Relaxed crystal structures

Ba2ErSbO6 (Fm-3m), relaxed in r2SCAN:
{"group": "Fm-3m", "cell": {"a": 8.397}, "sites": [["Ba", "8c", 0.25, 0.25, 0.25], ["Er", "4a", 0, 0, 0], ["Sb", "4b", 0.5, 0.5, 0.5], ["O", "24e", 0.2625, 0, 0]]}

Ba2PbZrO6 (Fm-3m), relaxed in r2SCAN:
{"group": "Fm-3m", "cell": {"a": 8.486}, "sites": [["Ba", "8c", 0.25, 0.25, 0.25], ["Zr", "4a", 0, 0, 0], ["Pb", "4b", 0.5, 0.5, 0.5], ["O", "24e", 0.2455, 0, 0]]}

Ba2ThZrO6 (Fm-3m), relaxed in r2SCAN:
{"group": "Fm-3m", "cell": {"a": 8.77}, "sites": [["Ba", "8c", 0.25, 0.25, 0.25], ["Th", "4a", 0, 0, 0], ["Zr", "4b", 0.5, 0.5, 0.5], ["O", "24e", 0.2607, 0, 0]]}
